WPd5Pt3 (Imm2)

WPd5Pt3 was built from WPt8 (I4/mmm; itself a constructed crystal) by replacing 62.5% of the Pt by Pd in an ordered pattern.

How was it computed?
VASP relaxed the cell in r2SCAN, with PBE PAW potentials (Pd, W_sv, Pt), a 450 eV cutoff, Gaussian smearing of 0.1 eV. A copy was also relaxed with PBEsol (VASP) and the machine-learned potential PET-OMAD-S.

Computing times, on virtual CPUs of a shared Intel Xeon server
Method | k-points | One run
r2SCAN (VASP) | 9×9×9 | not given
r2SCAN (GPAW) | 9×9×9 | 9.5 min on 8 CPUs
PBEsol (VASP) | 9×9×9 | not given
mBEEF (VASP) | 9×9×9 | not given
rSCAN (VASP) | 9×9×9 | not given
PET-OMAD-S | n/a | under 1 s on 1 CPU
One run is the wall time to compute the 9-atom cell from scratch, at fixed geometry with those k-points, plus any analysis of its bands, orbitals and charges, which differs between methods.

The density of states is a broadened average over interpolated bands, and can be 20% or more from the value at the Fermi level itself.

What does the calculation predict?
Property | r2SCAN | PBEsol | PET-OMAD-S
Formation energy (eV/atom) | −0.177 | −0.194 | −0.202
Volume per atom (Å³) | 15.06 | 14.71 | 14.69
Bulk modulus (GPa) | n/a | n/a | 233
Density of states within 0.4 eV of E_F (states/eV per atom) | 0.80 | 0.83 | n/a

It has no band gap in r2SCAN, and the states at the Fermi level are mainly Pd d and Pt d.

What is known of its stability?
At 0 K, PET-OMAD-S finds no imaginary vibration in a supercell of 72 atoms. Its r2SCAN energy of mixing from WPt8 and WPd8 in the I4/mmm structure is −29 meV/atom.

Where are the atoms?
The crystal is orthorhombic (Imm2). Its primitive cell in JSON:
{"lattice_angstrom": [[-4.1654, 4.1483, 1.9615], [4.1654, -4.1483, 1.9615], [4.1654, 4.1483, -1.9615]], "species": ["W", "Pd", "Pd", "Pd", "Pd", "Pd", "Pt", "Pt", "Pt"], "fractional": [[0.0, 0.0024, 0.0024], [0.3372, 0.3366, 0.6738], [0.6628, 0.3366, 0.9993], [0.0, 0.3308, 0.3308], [0.3294, 0.9997, 0.3291], [0.6706, 0.9997, 0.6703], [0.6614, 0.6594, 0.3207], [0.3386, 0.6594, 0.998], [0.0, 0.6756, 0.6756]]}